Relaxed point defects in ZnHfN2 (P3m1)

Each is one defect in a periodic cell, named by the atoms that it adds and removes. Nearby atoms may have rearranged, and its site needn't be the most stable one. Unless it was free, the lattice is the bulk crystal's, which may come from another functional.

One interstitial C atom (CHf18N36Zn18, charge +2), loosely relaxed in r2SCAN:
73
Lattice="9.7379 0 0 4.869 8.4333 0 0 0 10.5617" pbc="T T T"
N 1.618 0.948 1.016
N 8.141 0.945 1.015
N 3.258 3.756 1.043
N 6.49 3.751 1.043
N 9.743 3.802 0.996
N 4.876 6.558 1
N 8.135 6.565 1.023
N 11.353 6.568 1.02
N 4.878 0.948 1.054
Hf 9.735 2.061 2.06
Hf 6.613 7.416 2.151
Hf 12.856 7.415 2.16
Hf 3.235 1.871 2.39
Hf 6.49 1.875 2.392
Hf 4.865 4.684 2.388
Hf 8.101 4.694 2.414
Hf 11.365 4.684 2.412
Hf 9.728 7.512 2.432
N 4.871 2.813 3.342
N 8.139 2.819 3.299
N 11.345 2.816 3.302
N 6.494 5.664 3.32
N 12.985 5.662 3.319
N 4.872 8.319 3.261
N 8.071 8.421 3.327
N 11.404 8.418 3.325
N 9.742 5.632 3.351
C 9.745 0.79 4.049
Zn 1.61 2.786 5.265
Zn 4.873 2.793 5.282
Zn 8.134 2.784 5.263
Zn 6.505 5.619 5.272
Zn 9.741 5.595 5.289
Zn 12.973 5.614 5.272
Zn 8.11 8.399 5.282
Zn 11.367 8.4 5.28
Zn 4.868 8.345 5.743
N 4.874 0.923 6.301
N 3.249 3.733 6.295
N 6.504 3.734 6.296
N 9.746 3.716 6.306
N 4.877 6.495 6.331
N 11.374 6.549 6.319
N 8.117 6.551 6.319
N 1.66 0.916 6.374
N 8.085 0.92 6.371
Hf 6.471 1.847 7.629
Hf 3.245 1.852 7.627
Hf 4.855 4.652 7.62
Hf 8.103 4.656 7.619
Hf 11.344 4.658 7.625
Hf 9.726 7.459 7.63
Hf 9.726 1.877 7.718
Hf 6.526 7.455 7.74
Hf 12.926 7.455 7.735
N 1.632 2.803 8.615
N 4.867 2.795 8.621
N 8.1 2.805 8.614
N 3.237 5.58 8.62
N 6.496 5.577 8.618
N 9.736 5.601 8.605
N 4.866 8.408 8.62
N 8.137 8.419 8.635
N 11.335 8.419 8.637
Zn 3.332 0.06 10.536
Zn 6.428 0.057 10.539
Zn 4.872 2.808 10.549
Zn 7.99 2.85 10.505
Zn 1.755 2.853 10.506
Zn 3.292 5.535 10.522
Zn 6.453 5.526 10.519
Zn 9.744 5.639 10.53
Zn 4.871 8.415 10.525

One interstitial C atom (CHf18N36Zn18, charge +4), loosely relaxed in r2SCAN:
73
Lattice="9.7379 0 0 4.869 8.4333 0 0 0 10.5617" pbc="T T T"
Zn 6.244 5.413 0.019
Zn 9.972 5.406 0.024
Zn 12.975 5.623 0.03
C 3.293 0.8 0.648
N 2.065 0.907 0.854
N 4.522 0.897 0.856
N 8.11 0.93 1.066
N 6.453 3.669 1.08
N 9.786 3.66 1.088
N 8.126 6.433 1.103
N 4.872 6.572 1.073
N 11.357 6.565 1.084
N 3.251 3.743 1.158
Hf 6.537 1.918 2.442
Hf 9.656 1.922 2.447
Hf 8.101 4.698 2.364
Hf 6.497 7.408 2.415
Hf 9.707 7.4 2.433
Hf 4.833 4.684 2.466
Hf 11.368 4.682 2.464
Hf 12.968 7.513 2.451
Hf 3.231 1.958 2.725
N 0.048 0.019 3.31
N 6.435 0.02 3.316
N 4.916 2.824 3.443
N 8.098 2.781 3.394
N 11.299 2.821 3.445
N 6.505 5.615 3.365
N 9.712 5.605 3.374
N 12.979 5.638 3.401
N 8.11 8.425 3.36
Zn 3.243 0.032 5.302
Zn 6.494 0.083 5.275
Zn 9.738 0.083 5.272
Zn 9.738 5.648 5.314
Zn 6.497 5.652 5.306
Zn 12.985 5.666 5.337
Zn 4.888 2.865 5.392
Zn 8.114 2.852 5.351
Zn 11.347 2.869 5.394
N 1.625 0.997 6.342
N 4.874 0.994 6.34
N 8.119 0.991 6.317
N 4.877 6.614 6.318
N 8.118 6.597 6.301
N 11.361 6.613 6.319
N 3.25 3.825 6.378
N 6.499 3.814 6.358
N 9.738 3.813 6.362
Hf 8.104 4.715 7.635
Hf 12.969 7.549 7.61
Hf 6.453 7.572 7.56
Hf 9.754 7.574 7.557
Hf 3.233 1.895 7.718
Hf 6.486 1.924 7.701
Hf 9.723 1.925 7.7
Hf 4.847 4.737 7.679
Hf 11.354 4.742 7.688
N 3.246 0.025 8.599
N 6.492 0.047 8.625
N 9.73 0.045 8.622
N 4.869 2.875 8.654
N 8.111 2.872 8.65
N 11.358 2.876 8.657
N 6.537 5.729 8.698
N 9.693 5.726 8.699
N 12.982 5.689 8.666
Zn 8.109 6.946 9.79
Zn 4.815 3.02 10.543
Zn 11.508 8.241 10.488
Zn 14.375 8.232 10.474
Zn 8.11 2.756 10.558
Zn 11.419 2.989 10.552

One interstitial C atom (CHf18N36Zn18, charge -2), loosely relaxed in r2SCAN:
73
Lattice="9.7379 0 0 4.869 8.4333 0 0 0 10.5617" pbc="T T T"
Zn 9.739 5.621 0.041
Zn 13.004 5.668 0.04
Zn 11.416 8.429 0.037
Zn 4.871 2.804 0.079
Zn 8.146 2.76 0.069
Zn 6.466 5.677 0.068
Zn 14.576 8.417 0.076
N 2.457 1.405 0.365
N 9.762 3.754 1.039
N 8.127 6.586 1.037
N 5.023 0.907 1.095
N 8.061 0.921 1.097
N 6.508 3.762 1.059
N 3.286 3.895 1.102
N 4.826 6.523 1.1
N 11.36 6.562 1.07
C 1.427 0.835 1.162
Hf 3.162 1.829 2.28
Hf 6.451 1.86 2.441
Hf 4.837 4.658 2.438
Hf 8.077 4.661 2.387
Hf 11.353 4.672 2.424
Hf 9.722 7.495 2.417
Hf 12.955 7.48 2.396
Hf 9.724 1.836 2.47
Hf 6.45 7.501 2.471
N 4.835 2.794 3.379
N 8.064 2.847 3.401
N 11.352 2.841 3.395
N 6.499 5.564 3.399
N 9.724 5.618 3.365
N 12.967 5.63 3.413
N 8.136 8.416 3.388
N 11.356 8.417 3.414
N 14.556 8.404 3.432
Zn 3.241 0.011 5.304
Zn 1.63 2.802 5.31
Zn 4.842 2.795 5.294
Zn 8.086 2.816 5.315
Zn 3.248 5.624 5.323
Zn 6.488 5.589 5.314
Zn 9.685 5.587 5.28
Zn 11.367 8.428 5.322
Zn 14.59 8.422 5.344
N 9.704 3.752 6.334
N 8.1 6.533 6.33
N 11.359 6.556 6.33
N 1.613 0.934 6.354
N 4.869 0.948 6.353
N 8.102 0.938 6.364
N 3.252 3.746 6.356
N 6.475 3.741 6.387
N 4.86 6.55 6.364
Hf 11.325 4.686 7.63
Hf 9.722 7.46 7.624
Hf 3.204 1.847 7.727
Hf 6.453 1.849 7.696
Hf 9.701 1.861 7.685
Hf 4.835 4.659 7.699
Hf 8.087 4.663 7.708
Hf 6.465 7.465 7.68
Hf 12.966 7.483 7.709
N 8.124 8.367 8.55
N 11.309 2.85 8.557
N 9.725 5.616 8.649
N 4.841 2.795 8.684
N 8.095 2.798 8.673
N 6.473 5.611 8.672
N 12.959 5.614 8.655
N 11.34 8.415 8.652
N 14.59 8.423 8.669
Zn 11.409 3.129 10.477
Zn 8.427 8.31 10.465

One interstitial C atom (CHf18N36Zn18, charge -1, atomic moments summing to 0.8 μB), loosely relaxed in r2SCAN:
73
Lattice="9.7379 0 0 4.869 8.4333 0 0 0 10.5617" pbc="T T T"
Zn 9.743 5.622 0.037
Zn 13.002 5.67 0.036
Zn 11.417 8.425 0.033
Zn 4.868 2.804 0.071
Zn 8.127 2.777 0.06
Zn 6.472 5.65 0.059
Zn 14.538 8.395 0.064
N 2.443 1.388 0.399
N 9.755 3.745 1.05
N 8.116 6.583 1.048
C 1.442 0.846 1.123
N 4.996 0.903 1.084
N 8.073 0.929 1.097
N 6.502 3.759 1.072
N 3.272 3.872 1.089
N 4.839 6.53 1.098
N 11.359 6.562 1.074
Hf 3.166 1.832 2.332
Hf 6.444 1.852 2.424
Hf 4.826 4.655 2.423
Hf 8.08 4.662 2.394
Hf 11.344 4.671 2.433
Hf 9.718 7.49 2.427
Hf 12.947 7.477 2.41
Hf 9.698 1.841 2.464
Hf 6.444 7.474 2.463
N 4.837 2.795 3.377
N 8.078 2.831 3.399
N 11.339 2.837 3.395
N 6.49 5.587 3.397
N 9.717 5.615 3.368
N 12.966 5.624 3.407
N 8.124 8.41 3.385
N 11.351 8.42 3.409
N 14.56 8.407 3.42
Zn 3.243 0.006 5.309
Zn 6.499 0 5.324
Zn 1.626 2.805 5.315
Zn 4.849 2.799 5.298
Zn 8.092 2.815 5.322
Zn 3.252 5.624 5.324
Zn 6.488 5.595 5.321
Zn 9.692 5.591 5.288
Zn 14.597 8.427 5.342
N 4.871 0.948 6.349
N 9.712 3.752 6.338
N 8.105 6.539 6.332
N 11.36 6.559 6.33
N 1.618 0.938 6.357
N 8.107 0.941 6.364
N 3.253 3.749 6.352
N 6.479 3.744 6.38
N 4.865 6.554 6.363
Hf 11.331 4.687 7.631
Hf 9.727 7.464 7.625
Hf 3.214 1.853 7.709
Hf 6.458 1.854 7.696
Hf 9.705 1.862 7.688
Hf 4.839 4.66 7.698
Hf 8.09 4.667 7.707
Hf 6.468 7.468 7.683
Hf 12.967 7.484 7.703
N 11.323 2.847 8.574
N 8.128 8.38 8.564
N 4.845 2.797 8.683
N 8.098 2.801 8.673
N 6.475 5.614 8.672
N 9.729 5.619 8.651
N 12.963 5.616 8.654
N 11.343 8.418 8.652
N 14.592 8.424 8.668
Zn 11.407 3.161 10.472
Zn 8.462 8.285 10.456

One interstitial C atom (CHf18N36Zn18, charge +1, atomic moments summing to 0.8 μB), loosely relaxed in r2SCAN:
73
Lattice="9.7379 0 0 4.869 8.4333 0 0 0 10.5617" pbc="T T T"
Zn 4.869 2.789 0.01
Zn 8.178 2.77 0.022
Zn 6.515 5.551 0.009
Zn 9.77 5.637 0.009
Zn 12.981 5.62 0.016
Zn 11.391 8.422 0.007
C 1.686 0.389 0.43
N 4.871 0.936 1.056
N 8.166 0.924 1.073
N 1.597 1.446 1.088
N 6.518 3.72 1.054
N 3.279 3.788 1.08
N 9.752 3.795 1.09
N 4.856 6.477 1.08
N 8.148 6.51 1.076
N 11.378 6.577 1.072
Hf 6.491 1.876 2.36
Hf 4.844 4.681 2.373
Hf 8.135 4.671 2.369
Hf 6.485 7.37 2.425
Hf 9.736 7.499 2.416
Hf 12.97 7.486 2.418
Hf 3.296 1.925 2.486
Hf 9.689 1.911 2.518
Hf 11.363 4.704 2.451
N 0.045 0 3.338
N 3.212 0.01 3.33
N 6.499 0.007 3.359
N 1.638 2.832 3.414
N 4.898 2.817 3.381
N 8.083 2.824 3.394
N 3.265 5.628 3.39
N 6.502 5.607 3.37
N 9.739 5.633 3.379
Zn 3.261 0 5.285
Zn 6.524 0.02 5.291
Zn 1.65 2.818 5.343
Zn 4.914 2.816 5.32
Zn 8.122 2.814 5.334
Zn 3.287 5.612 5.316
Zn 6.521 5.601 5.311
Zn 9.751 5.609 5.307
Zn 4.906 8.432 5.291
N 1.649 0.944 6.336
N 4.909 0.949 6.312
N 8.147 0.943 6.325
N 3.287 3.756 6.339
N 6.52 3.754 6.349
N 9.759 3.757 6.343
N 4.908 6.561 6.321
N 8.14 6.554 6.315
N 11.393 6.562 6.319
Hf 11.377 4.676 7.648
Hf 6.507 7.482 7.648
Hf 9.764 7.484 7.617
Hf 12.992 7.481 7.632
Hf 3.264 1.86 7.657
Hf 6.507 1.865 7.68
Hf 9.748 1.86 7.674
Hf 4.881 4.678 7.68
Hf 8.126 4.671 7.685
N 1.648 2.816 8.635
N 4.889 2.808 8.642
N 3.264 5.623 8.644
N 6.516 5.631 8.646
N 9.766 5.624 8.636
N 4.87 8.421 8.605
N 8.172 8.418 8.557
N 11.386 8.428 8.634
N 8.142 2.807 8.652
Zn 8.416 8.225 10.446
Zn 11.396 3.204 10.505
Zn 14.389 8.166 10.494

One interstitial C atom (CHf18N36Zn18, charge +3, atomic moments summing to 0.7 μB), loosely relaxed in r2SCAN:
73
Lattice="9.7379 0 0 4.869 8.4333 0 0 0 10.5617" pbc="T T T"
Zn 1.717 2.916 0.003
Zn 6.341 5.45 0.012
Zn 9.896 5.416 0.013
Zn 12.971 5.64 0.019
C 3.359 0.665 0.626
N 8.12 0.929 1.05
N 2.118 0.99 0.983
N 4.567 1.048 1.025
N 6.462 3.686 1.071
N 9.786 3.659 1.075
N 3.251 3.809 1.124
N 8.119 6.386 1.097
N 4.888 6.589 1.064
N 11.338 6.582 1.074
Hf 6.487 1.908 2.401
Hf 9.663 1.929 2.429
Hf 4.824 4.686 2.438
Hf 8.089 4.683 2.398
Hf 11.371 4.672 2.431
Hf 6.486 7.434 2.42
Hf 9.726 7.407 2.448
Hf 12.971 7.518 2.436
Hf 3.234 1.913 2.718
N 0.041 0.023 3.315
N 6.444 0.016 3.322
N 4.923 2.849 3.434
N 8.086 2.769 3.378
N 11.294 2.834 3.429
N 6.498 5.626 3.363
N 9.719 5.603 3.373
N 12.974 5.645 3.385
N 8.116 8.401 3.395
Zn 3.239 0.009 5.326
Zn 6.495 0.079 5.276
Zn 9.733 0.074 5.273
Zn 8.103 2.845 5.337
Zn 6.492 5.628 5.303
Zn 9.731 5.618 5.311
Zn 12.98 5.652 5.321
Zn 4.893 2.864 5.371
Zn 11.334 2.863 5.369
N 1.613 0.986 6.326
N 4.88 0.985 6.326
N 8.114 0.98 6.317
N 4.865 6.601 6.308
N 8.114 6.568 6.298
N 11.362 6.599 6.31
N 3.244 3.805 6.36
N 6.495 3.796 6.356
N 9.733 3.793 6.357
Hf 9.752 7.534 7.55
Hf 6.444 7.531 7.565
Hf 12.961 7.533 7.613
Hf 3.226 1.9 7.672
Hf 6.475 1.908 7.697
Hf 9.718 1.912 7.69
Hf 4.841 4.72 7.68
Hf 8.097 4.722 7.672
Hf 11.347 4.721 7.689
N 3.238 0.013 8.515
N 6.481 0.029 8.624
N 9.728 0.029 8.619
N 8.105 2.855 8.647
N 4.856 2.856 8.651
N 11.356 2.854 8.653
N 6.497 5.698 8.667
N 9.713 5.704 8.675
N 12.975 5.678 8.654
Zn 8.143 7.34 10.011
Zn 11.491 8.277 10.502
Zn 14.409 8.257 10.485
Zn 8.115 2.767 10.56
Zn 4.804 2.995 10.555
